Relaxed structures: Fm-3m PaN(110) on Fd-3m LiZn(110)

3 cells of PaN(110) on 2 of LiZn(110), with [1-1-2] along [001]; the film is strained by +0.5% and +0.5% in the plane and −0.7% along its normal. The learned potential PET-MAD placed the film on the substrate, for up to three pairs of terminations. DFT then relaxed up to 6 Å on each side of the interface, with the rest of the substrate held and the rest of the film rigid, and the same atoms of each slab alone.

The interface (24 Li, 21 N, 21 Pa and 24 Zn atoms), relaxed in r2SCAN+rVV10:
90
Lattice="0 6.0764 0 -8.5933 0 0 0 0 38.4" pbc="T T F"
Li -6.444 2.916 7.521
Li -2.147 2.916 7.521
Li -8.591 4.678 7.526
Li -4.294 4.678 7.526
Zn -6.444 0.119 7.798
Zn -2.147 0.119 7.798
Zn -8.592 1.4 7.803
Zn -4.295 1.4 7.803
Zn -4.297 3.077 9.704
Zn 0 3.077 9.704
Zn -6.445 4.522 9.703
Zn -2.148 4.522 9.703
Li -6.443 1.594 9.871
Li -2.147 1.594 9.871
Li -8.592 6.001 9.876
Li -4.295 6.001 9.876
Zn -4.296 1.546 11.87
Zn 0.001 1.546 11.87
Li -6.443 3.075 11.898
Li -2.146 3.075 11.898
Li -8.591 4.521 11.9
Li -4.295 4.521 11.9
Zn -6.443 6.05 11.869
Zn -2.147 6.05 11.869
Li -2.186 1.584 13.915
Li -0.046 0.067 13.998
Zn -4.334 3.053 13.97
Zn -2.151 4.522 14.043
Zn -6.483 4.586 14.029
Li -4.294 6.033 13.992
Li -6.457 1.506 14.061
Zn -0.015 3.019 14.076
Zn -2.211 0.14 15.99
Zn -4.394 1.593 16.005
Li -0.1 4.725 16.102
Li -2.087 2.814 16.235
Li -6.59 3.186 16.156
Li -4.266 4.357 16.168
Zn -6.399 5.995 16.214
Zn -8.51 1.465 16.289
Li -4.15 0.007 17.88
Zn -2.162 4.687 17.883
Li -6.298 1.629 18.037
Zn -0.083 3.24 18.183
Zn -6.306 4.507 18.582
Zn -4.132 3.062 18.803
Li -8.426 6.016 18.804
Li -1.879 1.434 19.253
Pa -4.693 0.361 20.686
N -0.499 0.387 20.731
N -3.235 2.337 20.665
Pa -7.487 2.459 20.702
Pa -1.821 4.427 20.671
N -6.148 4.446 20.817
N -6.081 1.395 22.31
Pa -1.817 1.409 22.34
Pa -4.664 3.426 22.333
N -0.369 3.435 22.294
Pa -7.565 5.485 22.329
N -3.249 5.469 22.313
Pa -4.679 0.394 24.081
N -0.389 0.406 24.103
Pa -7.536 2.426 24.077
N -3.248 2.423 24.111
Pa -1.815 4.446 24.076
N -6.107 4.452 24.084
N -6.112 1.407 25.818
Pa -1.816 1.407 25.818
Pa -4.68 3.433 25.818
N -0.383 3.433 25.818
Pa -7.545 5.458 25.818
N -3.248 5.458 25.818
N -0.379 0.405 27.484
N -3.244 2.43 27.484
N -6.108 4.455 27.484
Pa -4.674 0.393 27.559
Pa -7.538 2.419 27.559
Pa -1.809 4.444 27.559
N -6.126 1.403 29.38
Pa -1.826 1.396 29.353
Pa -4.69 3.422 29.353
N -0.398 3.428 29.38
Pa -7.555 5.447 29.353
N -3.262 5.454 29.38
N -0.324 0.481 30.781
N -3.189 2.506 30.781
N -6.053 4.532 30.781
Pa -4.707 0.366 30.897
Pa -7.572 2.392 30.897
Pa -1.843 4.417 30.897

The slab of Fd-3m LiZn(110) alone (24 Li and 24 Zn atoms), relaxed in r2SCAN+rVV10:
48
Lattice="0 6.0764 0 -8.5933 0 0 0 0 24" pbc="T T F"
Li -6.444 2.916 6.586
Li -2.147 2.916 6.586
Li -8.591 4.678 6.592
Li -4.294 4.678 6.592
Zn -6.444 0.119 6.864
Zn -2.147 0.119 6.864
Zn -8.592 1.4 6.869
Zn -4.295 1.4 6.869
Zn -4.297 3.077 8.77
Zn 0 3.077 8.77
Zn -6.445 4.522 8.768
Zn -2.148 4.522 8.768
Li -6.443 1.594 8.936
Li -2.147 1.594 8.936
Li -8.592 6.001 8.941
Li -4.295 6.001 8.941
Zn -4.296 1.546 10.936
Zn 0.001 1.546 10.936
Zn -6.443 6.05 10.935
Zn -2.147 6.05 10.935
Li -6.443 3.075 10.963
Li -2.146 3.075 10.963
Li -8.591 4.521 10.966
Li -4.295 4.521 10.966
Li -4.297 0.046 13.022
Li 0 0.046 13.022
Li -6.445 1.474 13.021
Li -2.149 1.474 13.021
Zn -4.297 2.994 13.083
Zn -0.001 2.994 13.083
Zn -6.446 4.602 13.083
Zn -2.149 4.602 13.083
Li -6.448 2.96 15.095
Li -2.151 2.96 15.095
Li -4.299 4.636 15.096
Li -0.003 4.636 15.096
Zn -6.448 0.035 15.274
Zn -2.151 0.035 15.274
Zn -4.3 1.485 15.274
Zn -0.003 1.485 15.274
Zn -4.302 3.149 17.175
Zn -0.005 3.149 17.175
Zn -6.45 4.448 17.174
Zn -2.154 4.448 17.174
Li -6.45 1.642 17.466
Li -2.153 1.642 17.466
Li -4.302 5.955 17.466
Li -0.005 5.955 17.466

The strained slab of Fm-3m PaN(110) alone (21 N and 21 Pa atoms), relaxed in r2SCAN+rVV10:
42
Lattice="0 6.0764 0 -8.5933 0 0 0 0 24" pbc="T T F"
Pa -4.787 0.45 6.851
Pa -7.651 2.477 6.851
Pa -1.922 4.503 6.851
N -0.347 0.652 7.034
N -3.211 2.678 7.034
N -6.077 4.701 7.034
N -6.235 1.439 8.428
N -0.505 3.464 8.428
N -3.37 5.489 8.428
Pa -1.918 1.468 8.523
Pa -4.782 3.493 8.523
Pa -7.647 5.519 8.523
N -0.497 0.441 10.289
Pa -4.783 0.455 10.264
Pa -7.647 2.481 10.264
N -3.361 2.466 10.289
N -6.225 4.491 10.289
Pa -1.918 4.506 10.264
N -6.213 1.469 12.003
Pa -1.917 1.469 12.003
Pa -4.781 3.495 12.003
N -0.484 3.495 12.003
Pa -7.646 5.52 12.003
N -3.349 5.52 12.003
Pa -4.775 0.456 13.745
N -0.48 0.467 13.669
Pa -7.639 2.481 13.745
N -3.345 2.492 13.669
N -6.209 4.518 13.669
Pa -1.91 4.506 13.745
Pa -1.927 1.459 15.538
Pa -4.791 3.484 15.538
Pa -7.656 5.51 15.538
N -6.227 1.465 15.566
N -0.498 3.49 15.566
N -3.363 5.516 15.566
N -0.425 0.543 16.966
N -3.29 2.568 16.966
N -6.154 4.594 16.966
Pa -4.809 0.429 17.082
Pa -7.673 2.454 17.082
Pa -1.944 4.479 17.082
